Relaxed structures from a DFT study of the reaction Mo(N(CH3)2)4* → Mo(N(CH3)2)3* + N(CH3)2* on Si-terminated tetragonal MoSi2(112) precovered with 6.1 Cl per nm²

They can include metastable forms and reference structures, such as a clean host or a free molecule. Learned potentials proposed many of the starting structures, and made any amorphous part.

A slab (Cl10Mo32Si80), relaxed in rev-vdW-DF2 with the first 64 atoms held:
122
Lattice="12.8556 0 0 -0.0108 12.8556 0 0 0 25" pbc="T T F"
Si 0.033 0.033 6
Si 6.461 0.033 6
Si 3.244 3.247 6
Si 9.672 3.247 6
Si 0.028 6.461 6
Si 6.456 6.461 6
Si 3.239 9.675 6
Si 9.667 9.675 6
Si 4.03 0.817 6.673
Si 10.458 0.817 6.673
Si 0.814 4.031 6.673
Si 7.242 4.031 6.673
Si 4.025 7.245 6.673
Si 10.453 7.245 6.673
Si 0.808 10.459 6.673
Si 7.236 10.459 6.673
Mo 1.63 1.631 7.321
Mo 8.058 1.631 7.321
Mo 4.841 4.845 7.321
Mo 11.269 4.845 7.321
Mo 1.624 8.059 7.321
Mo 8.052 8.059 7.321
Mo 4.836 11.273 7.321
Mo 11.263 11.273 7.321
Si 5.657 2.445 7.968
Si 12.085 2.445 7.968
Si 2.44 5.659 7.968
Si 8.868 5.659 7.968
Si 5.652 8.873 7.968
Si 12.079 8.873 7.968
Si 2.435 12.087 7.968
Si 8.863 12.087 7.968
Si 0.015 0.015 8.641
Si 6.443 0.015 8.641
Si 3.226 3.229 8.641
Si 9.654 3.229 8.641
Si 0.01 6.443 8.641
Si 6.438 6.443 8.641
Si 3.221 9.657 8.641
Si 9.649 9.657 8.641
Mo 4.042 0.829 9.289
Mo 10.47 0.829 9.289
Mo 0.826 4.043 9.289
Mo 7.253 4.043 9.289
Mo 4.037 7.257 9.289
Mo 10.465 7.257 9.289
Mo 0.82 10.471 9.289
Mo 7.248 10.471 9.289
Si 1.642 1.643 9.937
Si 8.069 1.643 9.937
Si 4.853 4.857 9.937
Si 11.281 4.857 9.937
Si 1.636 8.071 9.937
Si 8.064 8.071 9.937
Si 4.847 11.285 9.937
Si 11.275 11.285 9.937
Si 5.639 2.427 10.609
Si 12.066 2.427 10.609
Si 2.422 5.641 10.609
Si 8.85 5.641 10.609
Si 5.633 8.855 10.609
Si 12.061 8.855 10.609
Si 2.417 12.069 10.609
Si 8.845 12.069 10.609
Mo 3.231 3.235 11.247
Mo 6.436 6.443 11.246
Mo 0.025 0.018 11.259
Mo 6.444 0.02 11.26
Mo 9.669 3.222 11.294
Mo 0.007 6.446 11.254
Mo 3.215 9.67 11.269
Mo 9.659 9.661 11.259
Si 4.033 0.825 11.868
Si 0.804 4.021 11.859
Si 7.231 4.019 11.859
Si 4.009 7.247 11.852
Si 10.46 7.232 11.866
Si 7.21 10.461 11.856
Si 10.465 0.817 11.96
Si 0.829 10.454 12.005
Si 11.3 11.189 12.579
Si 1.652 1.67 12.738
Si 4.84 4.852 12.685
Si 11.265 4.852 12.739
Si 1.604 8.044 12.694
Si 8.037 8.072 12.727
Si 8.045 1.589 12.756
Si 4.835 11.269 12.753
Mo 5.622 2.433 13.126
Mo 2.436 5.632 13.127
Mo 8.819 5.668 13.115
Mo 5.623 8.841 13.123
Mo 8.826 12.015 13.142
Mo 12.122 2.436 13.157
Mo 12.009 8.782 13.18
Mo 2.41 12.104 13.177
Si 0.053 0.067 13.825
Si 3.295 3.265 13.832
Si 9.357 3.378 13.824
Si 0.069 6.42 13.82
Si 6.467 6.488 13.827
Si 3.288 9.548 13.833
Si 9.634 9.653 13.821
Si 6.478 0.033 13.854
Si 4.022 0.778 14.487
Si 0.929 3.914 14.451
Si 6.987 4.136 14.498
Si 4.076 7.085 14.479
Si 10.308 7.207 14.47
Si 7.21 10.343 14.464
Si 10.69 12.515 14.668
Si 1.727 10.887 15.144
Cl 10.701 2.638 15.346
Cl 0.019 9.556 15.445
Cl 0.922 3.914 16.544
Cl 4.128 1.02 16.563
Cl 7.057 4.128 16.588
Cl 4.049 7.127 16.567
Cl 10.395 7.202 16.559
Cl 7.226 10.32 16.553
Cl 10.871 12.218 16.721
Cl 2.252 11.015 17.125

A slab (Cl10Mo32Si80), relaxed in rev-vdW-DF2 with the first 64 atoms held:
122
Lattice="12.8556 0 0 -0.0108 12.8556 0 0 0 25" pbc="T T F"
Si 0.033 0.033 6
Si 6.461 0.033 6
Si 3.244 3.247 6
Si 9.672 3.247 6
Si 0.028 6.461 6
Si 6.456 6.461 6
Si 3.239 9.675 6
Si 9.667 9.675 6
Si 4.03 0.817 6.673
Si 10.458 0.817 6.673
Si 0.814 4.031 6.673
Si 7.242 4.031 6.673
Si 4.025 7.245 6.673
Si 10.453 7.245 6.673
Si 0.808 10.459 6.673
Si 7.236 10.459 6.673
Mo 1.63 1.631 7.321
Mo 8.058 1.631 7.321
Mo 4.841 4.845 7.321
Mo 11.269 4.845 7.321
Mo 1.624 8.059 7.321
Mo 8.052 8.059 7.321
Mo 4.836 11.273 7.321
Mo 11.263 11.273 7.321
Si 5.657 2.445 7.968
Si 12.085 2.445 7.968
Si 2.44 5.659 7.968
Si 8.868 5.659 7.968
Si 5.652 8.873 7.968
Si 12.079 8.873 7.968
Si 2.435 12.087 7.968
Si 8.863 12.087 7.968
Si 0.015 0.015 8.641
Si 6.443 0.015 8.641
Si 3.226 3.229 8.641
Si 9.654 3.229 8.641
Si 0.01 6.443 8.641
Si 6.438 6.443 8.641
Si 3.221 9.657 8.641
Si 9.649 9.657 8.641
Mo 4.042 0.829 9.289
Mo 10.47 0.829 9.289
Mo 0.826 4.043 9.289
Mo 7.253 4.043 9.289
Mo 4.037 7.257 9.289
Mo 10.465 7.257 9.289
Mo 0.82 10.471 9.289
Mo 7.248 10.471 9.289
Si 1.642 1.643 9.937
Si 8.069 1.643 9.937
Si 4.853 4.857 9.937
Si 11.281 4.857 9.937
Si 1.636 8.071 9.937
Si 8.064 8.071 9.937
Si 4.847 11.285 9.937
Si 11.275 11.285 9.937
Si 5.639 2.427 10.609
Si 12.066 2.427 10.609
Si 2.422 5.641 10.609
Si 8.85 5.641 10.609
Si 5.633 8.855 10.609
Si 12.061 8.855 10.609
Si 2.417 12.069 10.609
Si 8.845 12.069 10.609
Mo 0.024 0.015 11.244
Mo 6.446 0.012 11.245
Mo 9.657 3.23 11.25
Mo 6.442 6.451 11.227
Mo 3.231 3.248 11.259
Mo 0.028 6.445 11.257
Mo 9.651 9.645 11.259
Mo 3.228 9.669 11.264
Si 4.044 0.8 11.864
Si 10.454 0.802 11.853
Si 0.814 4.034 11.86
Si 7.231 4.06 11.883
Si 10.443 7.245 11.883
Si 3.977 7.295 11.853
Si 7.235 10.459 11.861
Si 0.82 10.443 12.003
Si 4.895 4.747 12.637
Si 8.029 8.017 12.618
Si 1.64 1.628 12.74
Si 8.082 1.631 12.744
Si 11.266 4.828 12.734
Si 1.614 8.061 12.737
Si 11.269 11.262 12.743
Si 4.838 11.252 12.762
Mo 5.644 2.39 13.127
Mo 12.064 2.408 13.121
Mo 5.662 8.851 13.146
Mo 8.836 12.072 13.121
Mo 2.387 5.598 13.215
Mo 8.836 5.607 13.15
Mo 11.997 8.798 13.175
Mo 2.421 12.091 13.158
Si 0.039 0.025 13.823
Si 6.487 0.034 13.822
Si 3.285 3.199 13.83
Si 9.748 3.21 13.844
Si 0.043 6.415 13.797
Si 9.649 9.684 13.82
Si 3.328 9.514 13.873
Si 4.699 6.659 14.047
Si 4.013 0.749 14.484
Si 10.513 0.67 14.464
Si 7.4 3.733 14.464
Si 0.858 3.785 14.453
Si 7.018 6.773 14.481
Si 10.564 6.919 14.485
Si 7.199 10.464 14.465
Si 1.723 10.858 15.119
Cl 12.805 9.626 15.451
Cl 3.223 6.298 15.627
Cl 7.356 3.621 16.546
Cl 0.837 3.855 16.539
Cl 7.107 7.162 16.528
Cl 7.153 10.663 16.545
Cl 10.496 0.672 16.553
Cl 4.172 0.964 16.557
Cl 10.701 6.981 16.57
Cl 2.235 11.024 17.104

A slab (Cl10Mo32Si80), relaxed in rev-vdW-DF2 with the first 64 atoms held:
122
Lattice="12.8556 0 0 -0.0108 12.8556 0 0 0 25" pbc="T T F"
Si 0.033 0.033 6
Si 6.461 0.033 6
Si 3.244 3.247 6
Si 9.672 3.247 6
Si 0.028 6.461 6
Si 6.456 6.461 6
Si 3.239 9.675 6
Si 9.667 9.675 6
Si 4.03 0.817 6.673
Si 10.458 0.817 6.673
Si 0.814 4.031 6.673
Si 7.242 4.031 6.673
Si 4.025 7.245 6.673
Si 10.453 7.245 6.673
Si 0.808 10.459 6.673
Si 7.236 10.459 6.673
Mo 1.63 1.631 7.321
Mo 8.058 1.631 7.321
Mo 4.841 4.845 7.321
Mo 11.269 4.845 7.321
Mo 1.624 8.059 7.321
Mo 8.052 8.059 7.321
Mo 4.836 11.273 7.321
Mo 11.263 11.273 7.321
Si 5.657 2.445 7.968
Si 12.085 2.445 7.968
Si 2.44 5.659 7.968
Si 8.868 5.659 7.968
Si 5.652 8.873 7.968
Si 12.079 8.873 7.968
Si 2.435 12.087 7.968
Si 8.863 12.087 7.968
Si 0.015 0.015 8.641
Si 6.443 0.015 8.641
Si 3.226 3.229 8.641
Si 9.654 3.229 8.641
Si 0.01 6.443 8.641
Si 6.438 6.443 8.641
Si 3.221 9.657 8.641
Si 9.649 9.657 8.641
Mo 4.042 0.829 9.289
Mo 10.47 0.829 9.289
Mo 0.826 4.043 9.289
Mo 7.253 4.043 9.289
Mo 4.037 7.257 9.289
Mo 10.465 7.257 9.289
Mo 0.82 10.471 9.289
Mo 7.248 10.471 9.289
Si 1.642 1.643 9.937
Si 8.069 1.643 9.937
Si 4.853 4.857 9.937
Si 11.281 4.857 9.937
Si 1.636 8.071 9.937
Si 8.064 8.071 9.937
Si 4.847 11.285 9.937
Si 11.275 11.285 9.937
Si 5.639 2.427 10.609
Si 12.066 2.427 10.609
Si 2.422 5.641 10.609
Si 8.85 5.641 10.609
Si 5.633 8.855 10.609
Si 12.061 8.855 10.609
Si 2.417 12.069 10.609
Si 8.845 12.069 10.609
Mo 3.228 3.245 11.241
Mo 3.223 9.645 11.245
Mo 9.649 9.653 11.248
Mo 0.018 0.028 11.26
Mo 6.44 0.019 11.252
Mo 9.672 3.226 11.257
Mo 0.028 6.444 11.286
Mo 6.432 6.431 11.257
Si 4.03 0.848 11.889
Si 10.453 0.825 11.868
Si 7.226 4.027 11.873
Si 0.765 4.097 11.892
Si 4.026 7.245 11.873
Si 10.441 7.225 11.863
Si 0.814 10.431 11.853
Si 7.237 10.454 11.851
Si 1.683 1.472 12.582
Si 4.816 4.822 12.618
Si 8.054 1.624 12.726
Si 1.64 8.056 12.72
Si 8.045 8.059 12.732
Si 4.857 11.274 12.74
Si 11.269 11.276 12.735
Si 11.266 4.825 12.788
Mo 8.834 5.633 13.13
Mo 5.647 8.863 13.118
Mo 12.039 8.875 13.106
Mo 2.421 12.007 13.131
Mo 8.834 12.048 13.125
Mo 5.629 2.41 13.166
Mo 12.023 2.373 13.214
Mo 2.485 5.623 13.241
Si 6.523 0.023 13.845
Si 9.677 3.224 13.817
Si 6.506 6.435 13.842
Si 3.28 9.643 13.827
Si 9.67 9.704 13.832
Si 0.063 12.813 13.844
Si 12.595 6.592 13.863
Si 1.584 3.302 13.988
Si 4.163 0.521 14.469
Si 10.505 0.553 14.467
Si 3.858 3.584 14.547
Si 7.345 3.804 14.494
Si 4.203 7.161 14.472
Si 10.221 7.356 14.492
Si 0.785 10.351 14.461
Si 7.188 10.406 14.469
Cl 1.173 6.136 15.431
Cl 0.066 3.014 15.574
Cl 4.15 7.404 16.547
Cl 0.805 10.316 16.549
Cl 4.113 0.407 16.55
Cl 10.498 0.65 16.552
Cl 3.899 3.924 16.601
Cl 7.479 3.879 16.577
Cl 10.273 7.287 16.58
Cl 7.225 10.399 16.555

A slab (Cl10Mo32Si80), relaxed in rev-vdW-DF2 with the first 64 atoms held:
122
Lattice="12.8556 0 0 -0.0108 12.8556 0 0 0 27.5" pbc="T T F"
Si 0.033 0.033 6
Si 6.461 0.033 6
Si 3.244 3.247 6
Si 9.672 3.247 6
Si 0.028 6.461 6
Si 6.456 6.461 6
Si 3.239 9.675 6
Si 9.667 9.675 6
Si 4.03 0.817 6.673
Si 10.458 0.817 6.673
Si 0.814 4.031 6.673
Si 7.242 4.031 6.673
Si 4.025 7.245 6.673
Si 10.453 7.245 6.673
Si 0.808 10.459 6.673
Si 7.236 10.459 6.673
Mo 1.63 1.631 7.321
Mo 8.058 1.631 7.321
Mo 4.841 4.845 7.321
Mo 11.269 4.845 7.321
Mo 1.624 8.059 7.321
Mo 8.052 8.059 7.321
Mo 4.836 11.273 7.321
Mo 11.263 11.273 7.321
Si 5.657 2.445 7.968
Si 12.085 2.445 7.968
Si 2.44 5.659 7.968
Si 8.868 5.659 7.968
Si 5.652 8.873 7.968
Si 12.079 8.873 7.968
Si 2.435 12.087 7.968
Si 8.863 12.087 7.968
Si 0.015 0.015 8.641
Si 6.443 0.015 8.641
Si 3.226 3.229 8.641
Si 9.654 3.229 8.641
Si 0.01 6.443 8.641
Si 6.438 6.443 8.641
Si 3.221 9.657 8.641
Si 9.649 9.657 8.641
Mo 4.042 0.829 9.289
Mo 10.47 0.829 9.289
Mo 0.826 4.043 9.289
Mo 7.253 4.043 9.289
Mo 4.037 7.257 9.289
Mo 10.465 7.257 9.289
Mo 0.82 10.471 9.289
Mo 7.248 10.471 9.289
Si 1.642 1.643 9.937
Si 8.069 1.643 9.937
Si 4.853 4.857 9.937
Si 11.281 4.857 9.937
Si 1.636 8.071 9.937
Si 8.064 8.071 9.937
Si 4.847 11.285 9.937
Si 11.275 11.285 9.937
Si 5.639 2.427 10.609
Si 12.066 2.427 10.609
Si 2.422 5.641 10.609
Si 8.85 5.641 10.609
Si 5.633 8.855 10.609
Si 12.061 8.855 10.609
Si 2.417 12.069 10.609
Si 8.845 12.069 10.609
Mo 6.454 0.03 11.224
Mo 3.236 3.23 11.242
Mo 0.035 0.022 11.26
Mo 9.661 3.231 11.261
Mo 0.013 6.449 11.264
Mo 6.443 6.449 11.251
Mo 3.225 9.671 11.268
Mo 9.657 9.678 11.256
Si 0.792 4.023 11.845
Si 10.467 0.816 11.869
Si 3.994 0.867 11.858
Si 7.255 4.029 11.869
Si 4.022 7.23 11.855
Si 0.816 10.471 11.866
Si 10.458 7.228 11.979
Si 7.258 10.487 12.039
Si 8.044 1.613 12.593
Si 4.892 11.155 12.597
Si 1.667 1.621 12.716
Si 4.837 4.831 12.724
Si 11.247 4.833 12.721
Si 1.622 8.022 12.75
Si 8.016 8.035 12.658
Si 11.261 11.268 12.758
Mo 5.659 2.421 13.139
Mo 2.423 5.606 13.132
Mo 12.066 2.406 13.153
Mo 8.802 5.596 13.166
Mo 5.579 8.782 13.179
Mo 12.076 8.864 13.152
Mo 2.374 12.044 13.211
Mo 8.853 12.103 13.197
Si 0.027 0.023 13.808
Si 9.686 3.239 13.824
Si 0.084 6.299 13.837
Si 6.425 6.445 13.8
Si 9.723 9.482 13.775
Si 3.194 9.626 13.82
Si 3.38 3.206 13.893
Si 4.751 0.177 14.016
Si 1.039 3.725 14.293
Si 3.928 7.17 14.45
Si 7.027 0.465 14.489
Si 10.529 0.68 14.504
Si 7.049 4.085 14.468
Si 0.758 10.358 14.476
Si 11.422 7.634 15.132
Si 8.27 10.715 15.125
Cl 9.617 6.434 15.444
Cl 6.378 9.675 15.462
Cl 3.231 12.771 15.587
Cl 3.946 7.181 16.544
Cl 0.801 10.62 16.55
Cl 7.079 0.779 16.563
Cl 10.739 0.862 16.578
Cl 7.083 4.261 16.555
Cl 11.952 7.731 17.119
Cl 8.985 10.653 17.058
